Relaxed surfaces of AgHg3Pd4 (Cmmm)

Miller indices refer to the conventional cell with roughly a = 7.4 Å, b = 6.1 Å, c = 6.1 Å. A slab's termination, or an adsorbate's site, needn't be the most stable one. Unless it was free, the lattice is the bulk crystal's, which may come from another functional.

A (110) slab (3 Ag, 9 Hg and 12 Pd atoms), relaxed in r2SCAN with the first 8 atoms held:
24
Lattice="4.7715 0 0 0 6.1098 0 0 0 26.1352" pbc="T T F"
Ag 0 0 11.894
Pd 2.386 1.524 11.894
Hg 0 3.055 11.894
Pd 2.386 4.586 11.894
Hg 1.958 0 14.241
Pd 4.343 1.524 14.241
Hg 1.958 3.055 14.241
Pd 4.343 4.586 14.241
Hg 0.887 3.055 7.017
Ag 0.887 0 7.189
Pd 3.288 1.543 7.323
Pd 3.288 4.567 7.323
Pd 0.44 1.528 9.53
Pd 0.44 4.582 9.53
Hg 2.813 0 9.575
Hg 2.797 3.055 9.571
Ag 3.895 0 16.559
Pd 1.502 1.533 16.589
Hg 3.915 3.055 16.581
Pd 1.502 4.576 16.589
Pd 3.356 1.535 18.826
Pd 3.356 4.575 18.826
Hg 0.973 0 18.965
Hg 0.992 3.055 19.151

A (101) slab (5 Ag, 15 Hg and 20 Pd atoms), relaxed in r2SCAN:
40
Lattice="6.1125 0 0 0 9.5413 0 0 0 23.7905" pbc="T T F"
Hg 0 8.7 7.016
Hg 3.056 3.902 7.06
Hg 3.056 8.751 7.115
Ag 0 3.935 7.19
Pd 1.516 1.548 7.323
Pd 4.596 1.548 7.323
Pd 1.549 6.347 7.32
Pd 4.563 6.347 7.32
Pd 1.526 3.49 9.531
Pd 4.587 3.49 9.531
Pd 1.53 8.266 9.539
Pd 4.582 8.266 9.539
Hg 0 1.075 9.574
Ag 3.056 1.097 9.588
Hg 3.056 5.848 9.573
Hg 0 5.871 9.569
Pd 1.526 0.67 11.898
Pd 4.587 0.67 11.898
Hg 0 3.054 11.895
Hg 3.056 3.054 11.895
Pd 1.526 5.438 11.892
Pd 4.587 5.438 11.892
Ag 0 7.825 11.895
Hg 3.056 7.825 11.895
Hg 0 0.237 14.222
Hg 3.056 0.261 14.218
Hg 0 5.033 14.217
Ag 3.056 5.011 14.203
Pd 1.526 2.619 14.259
Pd 4.587 2.619 14.259
Pd 1.53 7.384 14.252
Pd 4.582 7.384 14.252
Pd 1.516 4.56 16.467
Pd 4.596 4.56 16.467
Pd 1.549 9.302 16.47
Pd 4.563 9.302 16.47
Ag 0 2.173 16.601
Hg 3.056 2.206 16.73
Hg 3.056 6.898 16.676
Hg 0 6.95 16.774

A (011) slab (5 Ag, 15 Hg and 20 Pd atoms), relaxed in r2SCAN:
40
Lattice="7.3285 0 0 0 8.6425 0 0 0 23.047" pbc="T T F"
Hg 3.664 2.147 6.982
Hg 0 2.213 7.064
Hg 0 6.422 7.073
Ag 3.664 6.49 7.194
Pd 1.791 0.019 7.342
Pd 5.537 0.019 7.342
Pd 1.841 4.296 7.371
Pd 5.487 4.296 7.371
Pd 1.831 2.157 9.34
Pd 5.497 2.157 9.34
Pd 1.831 6.473 9.331
Pd 5.497 6.473 9.331
Hg 3.664 0.013 9.361
Ag 0 4.316 9.416
Hg 3.664 4.296 9.407
Hg 0 8.637 9.391
Hg 0 2.158 11.523
Ag 3.664 2.158 11.523
Pd 1.838 4.319 11.538
Pd 5.49 4.319 11.538
Hg 0 6.479 11.523
Hg 3.664 6.479 11.523
Pd 1.838 8.638 11.509
Pd 5.49 8.638 11.509
Ag 0 0 13.631
Hg 3.664 0.02 13.64
Pd 1.831 2.158 13.707
Pd 5.497 2.158 13.707
Hg 0 4.321 13.656
Hg 3.664 4.303 13.686
Pd 1.831 6.485 13.716
Pd 5.497 6.485 13.716
Pd 1.841 0.019 15.676
Pd 5.487 0.019 15.676
Pd 1.791 4.297 15.705
Pd 5.537 4.297 15.705
Ag 3.664 6.468 15.853
Hg 0 2.102 15.983
Hg 0 6.536 15.974
Hg 3.664 2.168 16.065

A (001) slab (3 Ag, 9 Hg and 12 Pd atoms), relaxed in r2SCAN with the first 14 atoms held:
24
Lattice="4.7715 0 0 -0.8564 4.6941 0 0 0 32.7294" pbc="T T F"
Pd 2.386 0 11.779
Pd -0.428 2.347 11.779
Hg 0 0 13.31
Hg 1.958 2.347 13.31
Pd 2.386 0 14.84
Pd -0.428 2.347 14.84
Ag 0 0 16.365
Hg 1.958 2.347 16.365
Pd 2.386 0 17.889
Pd -0.428 2.347 17.889
Hg 0 0 19.42
Hg 1.958 2.347 19.42
Pd 2.386 0 20.95
Pd -0.428 2.347 20.95
Hg 0 0 7.342
Pd 2.386 0 8.801
Pd -0.428 2.347 8.801
Hg 1.958 2.347 10.166
Ag 0 0 10.284
Ag 0 0 22.515
Hg 1.958 2.347 22.476
Pd 2.386 0 23.934
Pd -0.428 2.347 23.934
Hg 1.958 2.347 25.504

A (101) slab with H added as an adsorbate (4 Ag, 1 H, 12 Hg and 16 Pd atoms), relaxed in r2SCAN with the first 16 atoms held:
33
Lattice="6.1125 0 0 0 9.5413 0 0 0 21.4441" pbc="T T F"
Hg 3.056 3.851 5.791
Hg 0 8.645 5.76
Hg 3.056 8.694 5.828
Ag 0 3.884 5.909
Pd 1.518 1.488 6.119
Pd 4.595 1.488 6.119
Pd 1.549 6.286 6.084
Pd 4.563 6.286 6.084
Pd 1.524 3.477 8.243
Pd 4.588 3.477 8.243
Pd 1.534 8.255 8.224
Pd 4.578 8.255 8.224
Hg 0 1.048 8.38
Ag 3.056 1.074 8.391
Hg 0 5.848 8.352
Hg 3.056 5.823 8.352
Hg 0 3.103 10.58
Hg 3.056 3.084 10.583
Ag 0 7.851 10.578
Hg 3.056 7.885 10.555
Pd 1.52 0.672 10.712
Pd 4.592 0.672 10.712
Pd 1.529 5.453 10.705
Pd 4.584 5.453 10.705
Pd 1.509 2.649 12.843
Pd 4.603 2.649 12.843
Pd 1.558 7.448 12.882
Pd 4.554 7.448 12.882
Hg 0 0.249 13.121
Ag 3.056 5.009 13.085
Hg 3.056 0.33 13.172
Hg 0 5.067 13.152
H 3.056 6.99 13.679

A (101) slab with H added as an adsorbate (4 Ag, 1 H, 12 Hg and 16 Pd atoms), relaxed in r2SCAN with the first 16 atoms held:
33
Lattice="6.1125 0 0 0 9.5413 0 0 0 21.4441" pbc="T T F"
Hg 3.056 3.851 5.791
Hg 0 8.645 5.76
Hg 3.056 8.694 5.828
Ag 0 3.884 5.909
Pd 1.518 1.488 6.119
Pd 4.595 1.488 6.119
Pd 1.549 6.286 6.084
Pd 4.563 6.286 6.084
Pd 1.524 3.477 8.243
Pd 4.588 3.477 8.243
Pd 1.534 8.255 8.224
Pd 4.578 8.255 8.224
Hg 0 1.048 8.38
Ag 3.056 1.074 8.391
Hg 0 5.848 8.352
Hg 3.056 5.823 8.352
Ag 0 7.882 10.542
Hg 0 3.127 10.629
Hg 3.056 3.095 10.578
Hg 3.056 7.913 10.556
Pd 1.512 0.707 10.724
Pd 4.6 0.707 10.724
Pd 1.531 5.484 10.702
Pd 4.581 5.484 10.702
Pd 1.534 7.501 12.813
Pd 4.578 7.501 12.813
Pd 1.556 2.704 12.933
Pd 4.555 2.705 12.932
Hg -0.001 0.303 13.119
Ag 3.056 5.14 13.083
Hg 3.056 0.289 13.198
Hg 0 5.147 13.155
H 3.056 3.202 13.763

A (101) slab (4 Ag, 12 Hg and 16 Pd atoms), relaxed in r2SCAN with the first 16 atoms held:
32
Lattice="6.1125 0 0 0 9.5413 0 0 0 21.4441" pbc="T T F"
Hg 3.056 3.851 5.791
Hg 0 8.645 5.76
Hg 3.056 8.694 5.828
Ag 0 3.884 5.909
Pd 1.518 1.488 6.119
Pd 4.595 1.488 6.119
Pd 1.549 6.286 6.084
Pd 4.563 6.286 6.084
Pd 1.524 3.477 8.243
Pd 4.588 3.477 8.243
Pd 1.534 8.255 8.224
Pd 4.578 8.255 8.224
Hg 0 1.048 8.38
Ag 3.056 1.074 8.391
Hg 0 5.848 8.352
Hg 3.056 5.823 8.352
Ag 0 7.869 10.548
Hg 0 3.113 10.594
Hg 3.056 3.092 10.595
Hg 3.056 7.893 10.563
Pd 1.524 0.687 10.728
Pd 4.589 0.687 10.728
Pd 1.531 5.466 10.701
Pd 4.581 5.466 10.701
Pd 1.532 7.466 12.821
Pd 4.581 7.466 12.821
Pd 1.509 2.666 12.864
Pd 4.604 2.666 12.864
Ag 3.056 5.073 13.033
Hg 0 0.263 13.132
Hg 0 5.099 13.15
Hg 3.056 0.301 13.201

A (101) slab with S added as an adsorbate (4 Ag, 12 Hg, 16 Pd and 1 S atoms), relaxed in r2SCAN with the first 16 atoms held:
33
Lattice="6.1125 0 0 0 9.5413 0 0 0 21.4441" pbc="T T F"
Hg 3.056 3.851 5.791
Hg 0 8.645 5.76
Hg 3.056 8.694 5.828
Ag 0 3.884 5.909
Pd 1.518 1.488 6.119
Pd 4.595 1.488 6.119
Pd 1.549 6.286 6.084
Pd 4.563 6.286 6.084
Pd 1.524 3.477 8.243
Pd 4.588 3.477 8.243
Pd 1.534 8.255 8.224
Pd 4.578 8.255 8.224
Hg 0 1.048 8.38
Ag 3.056 1.074 8.391
Hg 0 5.848 8.352
Hg 3.056 5.823 8.352
Hg 0 3.108 10.577
Hg 3.056 3.108 10.602
Ag 0 7.865 10.56
Hg 3.056 7.883 10.584
Pd 1.53 0.673 10.706
Pd 4.582 0.673 10.706
Pd 1.527 5.469 10.718
Pd 4.586 5.469 10.718
Pd 1.492 2.624 12.849
Pd 4.621 2.624 12.849
Pd 1.466 7.429 12.881
Pd 4.647 7.429 12.881
Hg 0 0.262 13.126
Ag 3.056 4.955 13.138
Hg 3.056 0.351 13.174
Hg 0 5.012 13.173
S 3.056 7.077 14.521

A (101) slab with S added as an adsorbate (4 Ag, 12 Hg, 16 Pd and 1 S atoms), relaxed in r2SCAN with the first 16 atoms held:
33
Lattice="6.1125 0 0 0 9.5413 0 0 0 21.4441" pbc="T T F"
Hg 3.056 3.851 5.791
Hg 0 8.645 5.76
Hg 3.056 8.694 5.828
Ag 0 3.884 5.909
Pd 1.518 1.488 6.119
Pd 4.595 1.488 6.119
Pd 1.549 6.286 6.084
Pd 4.563 6.286 6.084
Pd 1.524 3.477 8.243
Pd 4.588 3.477 8.243
Pd 1.534 8.255 8.224
Pd 4.578 8.255 8.224
Hg 0 1.048 8.38
Ag 3.056 1.074 8.391
Hg 0 5.848 8.352
Hg 3.056 5.823 8.352
Ag 0 7.891 10.544
Hg 0 3.119 10.574
Hg 3.056 3.124 10.579
Hg 3.056 7.897 10.607
Pd 1.553 0.697 10.733
Pd 4.56 0.697 10.733
Pd 1.521 5.481 10.706
Pd 4.592 5.481 10.706
Pd 1.518 2.711 12.84
Pd 4.595 2.711 12.84
Pd 1.425 7.435 12.874
Pd 4.688 7.435 12.874
Hg 0 0.326 13.089
Ag 3.056 5.098 13.101
Hg 0 5.046 13.179
Hg 3.056 0.494 13.367
S 3.056 7.699 14.509

A (101) slab with S added as an adsorbate (4 Ag, 12 Hg, 16 Pd and 1 S atoms), relaxed in r2SCAN with the first 16 atoms held:
33
Lattice="6.1125 0 0 0 9.5413 0 0 0 21.4441" pbc="T T F"
Hg 3.056 3.851 5.791
Hg 0 8.645 5.76
Hg 3.056 8.694 5.828
Ag 0 3.884 5.909
Pd 1.518 1.488 6.119
Pd 4.595 1.488 6.119
Pd 1.549 6.286 6.084
Pd 4.563 6.286 6.084
Pd 1.524 3.477 8.243
Pd 4.588 3.477 8.243
Pd 1.534 8.255 8.224
Pd 4.578 8.255 8.224
Hg 0 1.048 8.38
Ag 3.056 1.074 8.391
Hg 0 5.848 8.352
Hg 3.056 5.823 8.352
Ag 0 7.885 10.535
Hg 3.056 7.921 10.548
Hg 0 3.139 10.601
Hg 3.056 3.091 10.605
Pd 1.511 0.717 10.736
Pd 4.601 0.717 10.736
Pd 1.551 5.485 10.709
Pd 4.561 5.485 10.709
Pd 1.533 7.577 12.804
Pd 4.58 7.577 12.804
Pd 1.462 2.757 12.935
Pd 4.651 2.757 12.935
Hg 0 0.337 13.149
Hg 0 5.257 13.12
Hg 3.056 0.322 13.214
Ag 3.056 5.249 13.153
S 3.056 3.177 14.57

A (110) slab (2 Ag, 6 Hg and 8 Pd atoms), relaxed in r2SCAN with the first 8 atoms held:
16
Lattice="4.7715 0 0 0 6.1098 0 0 0 21.4411" pbc="T T F"
Hg 0.873 3.055 5.771
Ag 0.872 0 5.943
Pd 3.278 1.543 6.049
Pd 3.278 4.567 6.049
Hg 2.814 0 8.297
Pd 0.428 1.524 8.297
Hg 2.814 3.055 8.297
Pd 0.428 4.586 8.297
Ag 4.757 0 10.61
Pd 2.361 1.529 10.646
Hg 0.002 3.055 10.62
Pd 2.361 4.581 10.646
Pd 4.249 1.534 12.873
Pd 4.249 4.576 12.873
Hg 1.866 0 13.048
Hg 1.886 3.055 13.174

A (110) slab (2 Ag, 6 Hg and 8 Pd atoms), relaxed in r2SCAN with the first 8 atoms held:
16
Lattice="4.7715 0 0 0 6.1098 0 0 0 21.4411" pbc="T T F"
Hg 1.893 3.055 5.757
Hg 1.877 0 5.887
Pd 4.256 1.536 6.042
Pd 4.256 4.574 6.042
Ag 0 0 8.297
Pd 2.386 1.524 8.297
Hg 0 3.055 8.297
Pd 2.386 4.586 8.297
Hg 2.813 0 10.607
Hg 2.8 3.055 10.605
Pd 0.444 1.528 10.661
Pd 0.444 4.582 10.661
Pd 3.247 1.543 12.858
Pd 3.247 4.566 12.858
Ag 0.846 0 13.004
Hg 0.844 3.055 13.161

A (110) slab with H added as an adsorbate (4 Ag, 1 H, 12 Hg and 16 Pd atoms), relaxed in r2SCAN with the first 16 atoms held:
33
Lattice="4.7715 6.1098 0 -4.7715 6.1098 0 0 0 21.4411" pbc="T T F"
Hg 1.893 3.055 5.757
Hg 1.893 9.165 5.757
Hg -2.895 6.11 5.887
Hg 1.877 6.11 5.887
Pd -0.515 1.536 6.042
Pd -0.515 4.574 6.042
Pd -0.515 7.646 6.042
Pd -0.515 10.683 6.042
Ag 0 0 8.297
Hg 0 3.055 8.297
Pd -2.386 4.586 8.297
Pd 2.386 4.586 8.297
Ag 0 6.11 8.297
Pd -2.386 7.634 8.297
Pd 2.386 7.634 8.297
Hg 0 9.165 8.297
Hg -1.997 3.067 10.611
Hg -1.982 6.11 10.599
Hg 2.779 6.11 10.61
Hg -1.997 9.153 10.611
Pd 0.409 1.523 10.662
Pd 0.42 4.573 10.657
Pd 0.42 7.647 10.657
Pd 0.409 10.696 10.662
Pd -1.559 4.598 12.915
Pd 3.226 4.554 12.851
Pd -1.559 7.622 12.915
Pd 3.226 7.666 12.851
Ag -3.963 6.11 13.038
Ag 0.84 6.11 13.022
Hg 0.817 3.062 13.161
Hg 0.817 9.157 13.161
H -1.739 6.11 13.768

A (110) slab with H added as an adsorbate (4 Ag, 1 H, 12 Hg and 16 Pd atoms), relaxed in r2SCAN with the first 16 atoms held:
33
Lattice="4.7715 6.1098 0 -4.7715 6.1098 0 0 0 21.4411" pbc="T T F"
Hg 0.873 3.055 5.771
Hg 0.873 9.165 5.771
Ag -3.899 6.11 5.943
Ag 0.872 6.11 5.943
Pd -1.493 4.567 6.049
Pd 3.278 4.567 6.049
Pd -1.493 7.652 6.049
Pd 3.278 7.652 6.049
Pd 0.428 1.524 8.297
Hg -1.958 3.055 8.297
Pd 0.428 4.586 8.297
Hg -1.958 6.11 8.297
Hg 2.814 6.11 8.297
Pd 0.428 7.634 8.297
Hg -1.958 9.165 8.297
Pd 0.428 10.695 8.297
Hg 0.034 3.09 10.622
Pd -2.389 4.575 10.647
Pd 2.408 4.573 10.639
Ag -4.756 6.109 10.612
Ag 0.018 6.11 10.609
Pd -2.389 7.645 10.646
Pd 2.408 7.648 10.639
Hg 0.034 9.13 10.622
Pd -0.443 1.585 12.863
Pd -0.448 4.63 12.948
Pd -0.448 7.591 12.945
Pd -0.443 10.635 12.864
Hg -2.899 6.11 13.033
Hg 2.024 6.109 13.011
Hg 1.96 3.053 13.197
Hg 1.959 9.167 13.198
H -0.271 6.109 13.845

A (110) slab with S added as an adsorbate (4 Ag, 12 Hg, 16 Pd and 1 S atoms), relaxed in r2SCAN with the first 16 atoms held:
33
Lattice="4.7715 6.1098 0 -4.7715 6.1098 0 0 0 21.4411" pbc="T T F"
Hg 1.893 3.055 5.757
Hg 1.893 9.165 5.757
Hg -2.895 6.11 5.887
Hg 1.877 6.11 5.887
Pd -0.515 1.536 6.042
Pd -0.515 4.574 6.042
Pd -0.515 7.646 6.042
Pd -0.515 10.683 6.042
Ag 0 0 8.297
Hg 0 3.055 8.297
Pd -2.386 4.586 8.297
Pd 2.386 4.586 8.297
Ag 0 6.11 8.297
Pd -2.386 7.634 8.297
Pd 2.386 7.634 8.297
Hg 0 9.165 8.297
Hg -1.971 3.05 10.601
Hg -1.954 6.11 10.62
Hg 2.794 6.11 10.608
Hg -1.971 9.17 10.601
Pd 0.445 1.513 10.655
Pd 0.443 4.583 10.664
Pd 0.443 7.636 10.664
Pd 0.445 10.707 10.655
Pd 3.317 4.597 12.848
Pd 3.317 7.623 12.848
Pd -1.467 4.474 12.897
Pd -1.467 7.745 12.897
Hg 0.899 3.034 13.139
Ag -3.835 6.11 13.079
Ag 0.943 6.11 13.108
Hg 0.899 9.185 13.139
S -1.25 6.11 14.494

A (110) slab with S added as an adsorbate (4 Ag, 12 Hg, 16 Pd and 1 S atoms), relaxed in r2SCAN with the first 16 atoms held:
33
Lattice="4.7715 6.1098 0 -4.7715 6.1098 0 0 0 21.4411" pbc="T T F"
Hg 1.893 3.055 5.757
Hg 1.893 9.165 5.757
Hg -2.895 6.11 5.887
Hg 1.877 6.11 5.887
Pd -0.515 1.536 6.042
Pd -0.515 4.574 6.042
Pd -0.515 7.646 6.042
Pd -0.515 10.683 6.042
Ag 0 0 8.297
Hg 0 3.055 8.297
Pd -2.386 4.586 8.297
Pd 2.386 4.586 8.297
Ag 0 6.11 8.297
Pd -2.386 7.634 8.297
Pd 2.386 7.634 8.297
Hg 0 9.165 8.297
Hg -2.003 6.084 10.597
Hg 2.769 6.136 10.597
Hg -2.029 9.165 10.585
Pd 0.4 1.512 10.653
Hg -2.014 3.055 10.66
Pd 0.4 4.598 10.653
Pd 0.39 7.662 10.667
Pd 0.39 10.667 10.667
Pd 3.119 4.593 12.821
Pd -1.652 7.627 12.821
Pd -1.533 4.628 12.936
Pd 3.239 7.592 12.936
Ag -3.987 6.062 12.993
Ag 0.784 6.157 12.993
Hg 0.831 3.055 13.157
Hg 0.535 9.165 13.31
S -2.074 3.055 14.575
